Relaxed surfaces of InZrHf2S6 (P-31m)

Miller indices refer to the conventional cell with roughly a = 6.2 Å, c = 7.7 Å. A slab's termination, or an adsorbate's site, needn't be the most stable one. Unless it was free, the lattice is the bulk crystal's, which may come from another functional.

A (0001) slab (8 Hf, 4 In, 24 S and 4 Zr atoms), relaxed in r2SCAN+rVV10:
40
Lattice="6.2471 0 0 0 10.8203 0 0 0 30.3473" pbc="T T F"
In 0.004 0 7.872
S 4.184 3.538 9.823
S 0.982 5.41 9.815
S 4.184 7.283 9.823
S 4.175 0 9.879
S 1.054 1.785 9.875
S 1.054 9.035 9.875
Zr 3.122 5.41 11.18
Hf 6.234 3.616 11.314
Hf 6.234 7.204 11.314
Hf 3.142 1.81 11.365
Hf 3.142 9.01 11.365
Zr 0.003 0 11.454
S 2.075 3.623 12.777
S 5.195 5.41 12.774
S 2.075 7.197 12.777
S 2.145 0 12.864
S 5.196 1.866 12.861
S 5.196 8.955 12.861
In 3.132 5.41 15.033
In 6.239 0 15.314
S 4.175 3.545 17.486
S 0.978 5.41 17.484
S 4.175 7.276 17.486
S 4.176 0 17.573
S 1.049 1.787 17.57
S 1.049 9.033 17.57
Zr 3.12 5.41 18.893
Hf 3.136 1.794 19.034
Hf 6.229 3.6 18.982
Hf 6.229 7.22 18.982
Hf 3.136 9.026 19.034
Zr 0.002 0 19.167
S 2.142 0 20.532
S 5.187 1.872 20.524
S 2.07 3.625 20.472
S 5.195 5.41 20.468
S 2.07 7.195 20.472
S 5.187 8.948 20.524
In 3.119 5.41 22.476

A (0001) slab (4 Hf, 2 In, 12 S and 2 Zr atoms), relaxed in r2SCAN+rVV10 with the first 7 atoms held:
20
Lattice="6.2471 0 0 -3.1236 5.4102 0 0 0 27.9982" pbc="T T F"
Zr 0 0 11.337
Hf 3.124 1.803 11.337
Hf 0 3.607 11.337
S 2.108 0 12.825
S -1.054 1.826 12.825
S 2.069 3.584 12.825
In 0 0 15.174
In 0 0 7.86
S 4.138 0 9.813
S 1.054 1.826 9.813
S -2.069 3.584 9.813
S 4.16 0 17.517
S 1.044 1.808 17.517
S -2.08 3.602 17.517
Hf 3.124 1.803 18.99
Hf 0 3.607 18.99
Zr 0 0 19.083
S 2.123 0 20.463
S -1.062 1.839 20.463
S 2.062 3.571 20.463
